Relaxed structures from a DFT study of an O vacancy near the interface of amorphous HfO2 on amorphous InGaZnO4

They can include metastable forms and reference structures, such as a clean host or a free molecule. Learned potentials proposed many of the starting structures, and made any amorphous part.

A periodic cell (Ga20Hf40In20O159Zn20), relaxed in HSE06:
259
Lattice="11 0 0 0 11 0 0 0 26.3517" pbc="T T T"
O 7.912 1.097 0.064
O 6.045 8.428 0.115
In 1.698 9.335 0.248
O 4.347 5.74 0.422
O 5.189 0.107 0.495
Ga 0.836 4.32 0.712
O 3.418 8.303 0.657
In 9.605 2.081 0.94
O 10.382 5.609 0.871
Zn 5.215 2.045 1.016
O 0.164 7.982 1.137
O 7.666 9.806 1.514
Zn 6.935 7.445 1.566
O 7.17 5.397 1.662
In 4.845 9.57 1.814
In 1.89 1.034 1.918
In 9.687 9.519 1.895
O 0.735 10.293 1.89
O 0.719 2.804 1.976
O 1.82 5.346 1.981
Zn 7.254 0.604 2.076
O 3.63 2.162 2.23
Ga 8.985 5.49 2.194
In 3.604 6.616 2.162
O 8.738 7.43 2.307
O 6.574 2.413 2.41
Ga 0.625 6.752 2.458
O 9.224 3.657 2.625
O 9.235 0.878 2.715
O 5.319 7.739 2.77
O 3.208 10.452 2.83
Zn 2.96 3.804 2.912
Zn 6.189 4.225 2.935
O 1.972 7.811 3.094
O 5.852 10.829 3.424
O 4.498 4.93 3.491
O 10.435 5.91 3.617
Ga 1.659 9.606 3.564
Zn 4.251 0.941 3.721
Zn 8.148 2.439 3.847
In 0.083 3.831 3.785
O 10.229 9.271 3.968
O 1.194 0.568 4.151
O 7.592 5.936 4.505
In 9.023 7.56 4.491
In 10.172 0.336 4.644
O 1.971 3.999 4.58
In 5.722 7.127 4.727
Ga 6.797 10.339 4.898
O 3.625 6.839 5.015
O 7.205 8.595 4.999
O 6.783 3.232 5.061
O 10.193 2.613 5.191
O 8.163 0.601 5.289
O 3.734 1.682 5.421
O 2.027 9.386 5.417
In 3.578 4.839 5.582
Ga 7.229 4.79 5.903
In 2.022 0.585 6.116
Zn 5.426 2.132 6.091
Ga 2.989 8.032 6.21
O 5.608 5.588 6.321
O 5.938 0.056 6.381
O 9.865 7.453 6.406
Zn 0.337 8.713 6.575
O 10.971 10.646 6.607
O 4.723 8.466 6.785
Ga 10.625 3.052 6.935
Ga 7.715 0.961 7.117
O 0.056 4.763 7.409
O 8.316 4.885 7.391
O 1.736 7.486 7.432
O 0.986 1.911 7.579
O 3.233 4.551 7.592
Ga 9.743 6.089 7.589
Ga 4.821 10.13 7.551
O 6.472 2.245 7.724
Zn 5.565 6.951 7.739
O 3.049 10.631 7.727
O 9.195 2.158 7.767
O 8.443 10.603 8.115
Zn 1.686 5.643 8.151
In 10.373 0.414 8.458
O 7.205 7.268 8.691
In 7.808 3.477 8.943
Zn 2.033 2.224 9.146
O 5.742 10.411 9.083
Ga 4.166 4.549 9.279
O 4.524 6.436 9.279
O 10.322 6.709 9.28
In 7.587 9.17 9.284
Ga 2.183 9.892 9.275
Zn 5.514 1.409 9.46
O 3.933 2.687 9.523
Ga 0.053 8.477 9.91
O 6.106 4.474 10.028
O 3.599 8.915 9.998
O 2.413 5.399 10.122
O 2.123 0.442 10.246
O 7.2 1.971 10.29
O 10.11 0.91 10.406
O 9.085 4.003 10.544
O 9.354 9.02 10.542
In 6.345 6.588 10.559
Ga 3.17 7.153 10.574
Ga 9.694 5.743 10.743
O 1.384 2.751 10.937
O 1.394 7.85 11.097
O 6.489 8.772 11.072
Ga 4.908 9.856 11.053
O 5.039 0.691 11.302
In 8.335 0.682 11.373
Zn 0.667 0.608 11.575
In 3.375 1.841 11.554
Ga 1.721 4.402 11.641
O 8.22 6.445 11.576
Zn 6.732 3.345 11.711
O 0.018 5.209 11.904
O 4.564 6.74 11.886
O 3.516 3.917 12.138
In 9.854 3.271 12.437
In 8.649 8.443 12.492
O 0.298 9.953 12.579
O 4.27 9.443 12.762
O 7.928 2.183 12.886
Ga 4.467 5.231 12.898
Ga 1.055 8.318 12.949
O 8.135 10.505 13.001
O 10.765 1.593 13.177
O 6.196 4.545 13.16
O 2.623 1.018 13.3
O 10.406 7.479 13.369
O 2.03 6.696 13.46
Zn 5.567 8.295 13.466
O 1.197 3.922 13.588
Zn 7.782 5.821 13.711
O 7.273 7.658 13.787
Zn 10.261 10.738 13.938
O 9.404 4.616 13.982
Hf 0.248 5.728 14.125
Zn 3.28 10.325 14.123
Hf 1.427 2.123 14.455
Hf 7.431 0.989 14.628
O 4.268 5.514 14.726
O 1.866 8.861 14.734
O 5.664 2.271 15.08
Hf 3.008 7.15 15.265
O 4.742 8.213 15.303
Hf 5.692 4.251 15.399
O 8.964 10.904 15.388
O 0.668 0.324 15.505
O 8.44 2.373 15.712
O 7.363 5.217 15.667
O 6.099 10.846 15.719
O 2.876 2.608 15.841
O 1.665 5.673 15.83
O 0.103 2.803 15.927
O 10.22 6.018 15.907
O 3.36 10.743 16.038
Hf 9.199 4.283 16.188
Hf 4.528 1.268 16.521
Hf 10.01 1.166 16.567
Hf 1.329 9.746 16.698
Hf 5.851 9.046 16.765
O 7.526 8.059 16.926
O 2.42 7.871 17.133
O 10.822 8.269 17.126
O 5.412 4.3 17.337
Hf 0.61 6.419 17.435
Hf 1.771 3.358 17.47
O 10.893 4.345 17.65
O 10.488 10.611 17.807
O 5.106 7.42 17.905
O 5.855 1.481 18.041
O 8.321 4.627 17.954
Hf 9.054 8.764 18.126
Hf 6.752 6.114 18.152
O 9.339 1.98 18.29
O 3.481 2.296 18.254
O 2.27 10.277 18.341
O 2.11 5.153 18.55
O 5.11 9.932 18.509
O 7.967 10.406 18.554
O 1.044 1.99 18.652
Hf 3.553 8.513 19.005
Hf 5.225 3.224 19.149
O 8.133 7.196 19.196
Hf 9.833 3.771 19.293
O 10.596 6.145 19.314
Hf 9.68 0.41 19.634
Hf 6.316 0.259 19.736
Hf 2.562 0.853 19.676
O 5.845 5.301 19.699
O 1.675 7.78 19.683
O 9.99 8.982 19.961
O 6.841 2.519 20.175
O 4.561 1.281 20.368
Hf 1.378 5.773 20.362
O 8.643 4.775 20.529
O 0.532 0.175 20.606
O 2.999 9.931 20.609
O 9.724 2.19 20.73
O 0.419 4.043 20.725
O 4.266 7.605 20.653
O 4.179 3.836 20.791
O 8.11 0.172 20.914
Hf 9.257 6.684 20.9
Hf 0.807 9.129 21.022
O 2.276 2.004 21.385
O 5.99 9.928 21.435
Hf 4.667 5.73 21.585
Hf 7.524 3.571 21.738
O 0.159 7.035 21.737
Hf 0.383 2.241 21.866
O 7.921 7.83 21.865
O 2.544 5.938 21.975
Hf 4.187 9.237 22.245
Hf 4.128 2.339 22.317
O 6.501 5.228 22.285
Hf 7.9 9.779 22.38
O 2.078 8.696 22.597
O 10.068 9.558 22.572
O 4.049 0.239 22.847
O 8.935 5.627 22.849
O 6.17 2.444 22.894
O 5.078 7.402 23.084
O 8.751 2.871 23.196
O 4.138 4.288 23.209
Hf 1.529 6.969 23.431
O 0.596 0.821 23.454
O 0.413 3.393 23.526
Hf 7.241 6.739 23.562
O 8.51 0.127 24.012
O 7.235 8.788 24.107
O 3.244 2.117 24.3
Hf 9.688 4.418 24.31
Hf 10.398 10.411 24.365
Hf 7.36 1.984 24.541
O 3.97 9.286 24.497
O 6.122 0.336 24.602
O 0.089 6.028 24.577
O 2.946 6.357 24.69
Hf 4.128 0.253 24.875
O 5.879 5.877 24.889
O 0.618 8.639 24.895
Hf 1.191 2.062 24.996
Hf 3.961 4.369 25.169
O 8.489 6.407 25.24
Hf 4.569 7.443 25.302
O 8.171 3.664 25.477
O 5.506 3.116 25.779
Hf 10.153 7.283 25.844
Hf 7.284 10.037 25.787
O 10.819 0.778 25.931
O 10.688 3.318 25.929
O 9.301 9.255 25.879
O 2.218 3.699 25.997
O 2.387 0.379 26.139
Zn 6.779 4.782 26.228

A periodic cell (Ga20Hf40In20O159Zn20, charge +1, net moment 1 μB), relaxed in HSE06:
259
Lattice="11 0 0 0 11 0 0 0 26.3517" pbc="T T T"
O 7.93 1.104 0.062
O 6.044 8.44 0.118
In 1.69 9.36 0.264
O 4.348 5.738 0.401
O 5.209 0.123 0.488
O 3.412 8.318 0.642
Ga 0.825 4.332 0.709
O 10.368 5.598 0.831
In 9.635 2.057 0.944
Zn 5.213 2.054 1.011
O 0.16 7.968 1.169
O 7.679 9.806 1.516
O 7.171 5.4 1.618
Zn 6.918 7.435 1.56
In 4.87 9.578 1.799
In 1.899 1.052 1.906
In 9.688 9.484 1.924
O 0.745 10.292 1.922
O 0.711 2.807 1.966
O 1.805 5.369 1.995
Zn 7.266 0.613 2.073
Ga 8.99 5.485 2.148
In 3.581 6.639 2.096
O 3.63 2.205 2.231
O 8.704 7.398 2.333
O 6.552 2.417 2.43
Ga 0.635 6.787 2.528
O 9.222 3.665 2.596
O 9.231 0.896 2.739
O 5.281 7.731 2.762
O 3.243 10.506 2.779
Zn 2.979 3.854 2.912
Zn 6.175 4.24 2.851
O 2.001 7.835 3.143
O 5.87 10.825 3.42
O 4.534 4.978 3.509
O 10.428 5.903 3.626
Ga 1.767 9.646 3.59
Zn 4.282 0.98 3.705
Zn 8.184 2.435 3.831
In 0.062 3.816 3.773
O 10.138 9.221 3.993
O 1.2 0.554 4.163
O 7.505 5.835 4.541
In 8.953 7.497 4.517
O 1.953 3.957 4.569
In 10.194 0.261 4.658
In 5.62 6.96 4.676
Ga 6.815 10.237 4.857
O 7.096 8.471 5.001
O 6.863 3.069 5.144
O 3.55 6.733 5.145
O 10.14 2.591 5.162
O 8.207 0.444 5.313
O 3.744 1.726 5.421
O 2.286 9.506 5.405
In 3.511 4.723 5.657
Ga 7.167 4.674 5.931
In 2.05 0.557 6.126
Zn 5.478 2.018 6.06
Ga 2.925 8.023 6.239
O 5.508 5.391 6.388
O 5.985 10.973 6.358
O 9.717 7.393 6.472
O 0.031 10.604 6.657
Ga 10.546 3.037 6.897
O 4.668 8.39 6.859
Zn 0.111 8.681 6.906
Ga 7.77 0.857 7.101
O 10.962 4.741 7.401
O 8.207 4.772 7.449
O 0.958 1.935 7.549
O 1.644 7.517 7.459
Ga 4.915 10.048 7.521
Ga 9.582 6.018 7.646
O 3.026 4.394 7.688
Zn 5.564 6.873 7.704
O 6.465 2.08 7.771
O 9.162 2.127 7.786
O 3.251 10.845 7.796
Zn 1.538 5.69 8.166
O 8.529 10.573 8.173
In 10.433 0.476 8.541
O 7.191 7.189 8.681
Zn 2.149 2.78 8.763
In 7.689 3.334 8.987
O 5.827 10.294 9.102
O 4.448 6.393 9.225
Zn 5.353 1.286 9.288
Ga 4.209 4.556 9.29
O 10.19 6.572 9.332
In 7.684 9.071 9.251
O 3.972 2.714 9.509
Ga 2.692 10.278 9.461
O 0.913 10.429 9.739
Ga 0.001 8.468 9.928
O 6.076 4.486 9.992
O 3.622 8.783 9.974
O 2.29 5.349 10.091
O 3.9 0.262 10.543
O 9.861 1.146 10.478
O 6.768 1.85 10.496
Ga 3.074 7.072 10.524
In 6.31 6.568 10.563
O 9.35 9.049 10.6
O 1.487 2.569 10.722
O 8.774 3.915 10.69
Ga 9.558 5.624 10.775
O 1.363 7.859 11.048
Ga 4.961 9.664 10.969
O 6.555 8.694 11.053
In 8.144 0.63 11.405
Zn 0.423 0.55 11.484
In 3.374 1.973 11.526
Ga 1.642 4.283 11.565
O 8.165 6.429 11.638
Zn 6.754 3.426 11.741
O 10.927 5.005 11.841
O 4.488 6.77 11.823
O 3.521 3.983 12.025
In 9.749 3.157 12.491
In 8.705 8.437 12.531
O 0.251 9.924 12.583
O 4.66 9.786 12.785
O 7.878 2.148 12.94
Ga 4.413 5.3 12.89
Ga 1.059 8.291 12.925
O 6.144 4.597 13.145
O 8.006 10.473 13.053
O 10.848 1.572 13.17
O 2.764 1.07 13.262
O 10.447 7.397 13.32
O 2.039 6.674 13.419
O 1.29 3.883 13.507
Zn 5.783 8.546 13.612
Zn 7.775 5.825 13.714
O 7.379 7.689 13.882
O 9.417 4.581 13.984
Zn 10.356 10.739 14.008
Hf 0.275 5.661 14.102
Zn 3.366 10.344 14.11
Hf 1.508 2.11 14.447
O 1.946 8.894 14.63
Hf 7.459 0.958 14.678
O 4.249 5.528 14.716
O 5.696 2.268 15.096
Hf 3.021 7.167 15.235
O 4.754 8.252 15.287
Hf 5.668 4.249 15.398
O 9.036 10.909 15.4
O 0.734 0.329 15.488
O 7.358 5.189 15.627
O 8.504 2.367 15.72
O 6.123 10.829 15.748
O 2.94 2.641 15.825
O 1.673 5.676 15.791
O 0.184 2.818 15.89
O 10.236 6.009 15.867
O 3.378 10.761 16.027
Hf 9.188 4.294 16.178
Hf 4.553 1.276 16.54
Hf 10.079 1.198 16.579
Hf 1.357 9.751 16.704
Hf 5.858 9.042 16.808
O 7.525 8.039 16.947
O 2.417 7.886 17.086
O 10.83 8.274 17.095
O 5.418 4.315 17.334
Hf 0.608 6.417 17.405
Hf 1.794 3.372 17.451
O 10.892 4.341 17.629
O 10.528 10.619 17.792
O 8.315 4.652 17.939
O 5.091 7.427 17.903
O 5.883 1.493 18.047
Hf 9.072 8.768 18.124
O 3.499 2.304 18.249
Hf 6.766 6.127 18.168
O 9.353 1.981 18.283
O 2.29 10.282 18.333
O 2.111 5.171 18.519
O 5.12 9.945 18.526
O 7.981 10.405 18.541
O 1.058 1.979 18.596
Hf 3.56 8.523 19.021
Hf 5.243 3.236 19.155
O 8.144 7.212 19.209
Hf 9.844 3.772 19.284
O 10.604 6.165 19.288
Hf 9.701 0.406 19.63
Hf 6.338 0.275 19.747
Hf 2.576 0.864 19.677
O 5.849 5.318 19.703
O 1.689 7.797 19.673
O 10.01 9.022 19.943
O 6.858 2.536 20.184
Hf 1.385 5.788 20.342
O 4.576 1.294 20.365
O 8.648 4.778 20.504
O 0.557 0.19 20.596
O 3.012 9.949 20.608
O 9.751 2.191 20.713
O 0.429 4.053 20.699
O 4.279 7.623 20.656
O 4.185 3.847 20.783
O 8.131 0.176 20.908
Hf 9.269 6.676 20.898
Hf 0.815 9.146 21.026
O 2.286 2.022 21.374
O 6.009 9.942 21.441
Hf 4.674 5.741 21.586
Hf 7.545 3.591 21.75
O 0.169 7.041 21.719
Hf 0.394 2.254 21.869
O 7.953 7.837 21.868
O 2.549 5.947 21.956
Hf 4.201 9.256 22.25
Hf 4.142 2.356 22.314
O 6.508 5.243 22.281
Hf 7.917 9.785 22.38
O 2.09 8.705 22.594
O 10.099 9.565 22.563
O 4.06 0.262 22.845
O 8.939 5.604 22.827
O 6.189 2.46 22.895
O 5.084 7.418 23.079
O 8.789 2.858 23.179
O 4.148 4.302 23.198
Hf 1.541 6.972 23.419
O 0.607 0.832 23.451
O 0.439 3.41 23.52
Hf 7.257 6.747 23.558
O 8.533 0.125 24.009
O 7.243 8.795 24.103
O 3.257 2.141 24.302
Hf 9.706 4.421 24.304
Hf 10.419 10.41 24.365
Hf 7.392 1.977 24.525
O 3.991 9.306 24.487
O 6.143 0.34 24.593
O 0.101 6.037 24.56
O 2.956 6.366 24.676
Hf 4.149 0.271 24.875
O 5.891 5.899 24.878
O 0.636 8.646 24.907
Hf 1.204 2.069 24.995
Hf 3.954 4.369 25.159
O 8.512 6.424 25.214
Hf 4.578 7.456 25.278
O 8.168 3.675 25.437
O 5.498 3.129 25.78
Hf 10.173 7.286 25.84
Hf 7.303 10.04 25.787
O 10.847 0.763 25.936
O 10.69 3.304 25.919
O 9.315 9.253 25.877
O 2.213 3.716 26.001
O 2.405 0.398 26.139
Zn 6.774 4.773 26.194
